Relaxed crystal structures

CoV2F9 (P-3m1), relaxed in r2SCAN:
{"group": "P-3m1", "cell": {"a": 5.434, "c": 6.655}, "sites": [["Co", "1a", 0, 0, 0], ["V", "2d", "1/3", "2/3", 0.3311], ["F", "3f", 0.5, 0, 0.5], ["F", "6i", 0.1706, 0.8294, 0.1757]]}

K3Co2F7 (I4/mmm), relaxed in r2SCAN:
{"group": "I4/mmm", "cell": {"a": 4.055, "c": 21.135}, "sites": [["K", "2a", 0, 0, 0], ["K", "4e", 0, 0, 0.1845], ["Co", "4e", 0, 0, 0.4035], ["F", "2b", 0, 0, 0.5], ["F", "4e", 0, 0, 0.3079], ["F", "8g", 0, 0.5, 0.095]]}

K2CoF4 (I4/mmm), relaxed in r2SCAN:
{"group": "I4/mmm", "cell": {"a": 4.058, "c": 13.005}, "sites": [["K", "4e", 0, 0, 0.3559], ["Co", "2a", 0, 0, 0], ["F", "4c", 0, 0.5, 0], ["F", "4e", 0, 0, 0.1551]]}

CsCuCoF6 (C2/c), relaxed in r2SCAN:
{"group": "C2/c", "cell": {"a": 10.185, "b": 10.386, "c": 7.11, "beta": 133.37}, "sites": [["Cs", "4e", 0, 0.3736, 0.25], ["Cu", "4a", 0, 0, 0], ["Co", "4c", 0.25, 0.25, 0], ["F", "4e", 0, 0.0676, 0.25], ["F", "4e", 0, 0.6852, 0.25], ["F", "8f", 0.1924, 0.1149, 0.1284], ["F", "8f", 0.2048, 0.1413, 0.7568]]}

K2CoF4 (I4/mmm), relaxed in HSE06:
{"group": "I4/mmm", "cell": {"a": 4.087, "c": 13.164}, "sites": [["K", "4e", 0, 0, 0.3546], ["Co", "2a", 0, 0, 0], ["F", "4c", 0, 0.5, 0], ["F", "4e", 0, 0, 0.1545]]}

RbCoF3 (P63/mmc), relaxed in r2SCAN:
{"group": "P6_3/mmc", "cell": {"a": 5.89, "c": 14.477}, "sites": [["Rb", "2b", 0, 0, 0.25], ["Rb", "4f", "1/3", "2/3", 0.0936], ["Co", "2a", 0, 0, 0], ["Co", "4f", "1/3", "2/3", 0.6549], ["F", "6h", 0.5167, 0.0334, 0.25], ["F", "12k", 0.1661, 0.3322, 0.5794]]}

Rb2CoF4 (I4/mmm), relaxed in r2SCAN:
{"group": "I4/mmm", "cell": {"a": 4.135, "c": 13.663}, "sites": [["Rb", "4e", 0, 0, 0.3545], ["Co", "2a", 0, 0, 0], ["F", "4c", 0, 0.5, 0], ["F", "4e", 0, 0, 0.1473]]}

BaCoF4 (Cmc21), relaxed in r2SCAN:
{"group": "Cmc2_1", "cell": {"a": 4.202, "b": 14.491, "c": 5.845}, "sites": [["Ba", "4a", 0, 0.1452, 0], ["Co", "4a", 0, 0.4115, 0.041], ["F", "4a", 0, 0.0779, 0.5478], ["F", "4a", 0, 0.2998, 0.2411], ["F", "4a", 0, 0.3328, 0.7649], ["F", "4a", 0, 0.4724, 0.3572]]}

CoZrF6 (Fm-3m), relaxed in r2SCAN:
{"group": "Fm-3m", "cell": {"a": 8.068}, "sites": [["Co", "4a", 0, 0, 0], ["Zr", "4b", 0.5, 0.5, 0.5], ["F", "24e", 0.2506, 0, 0]]}
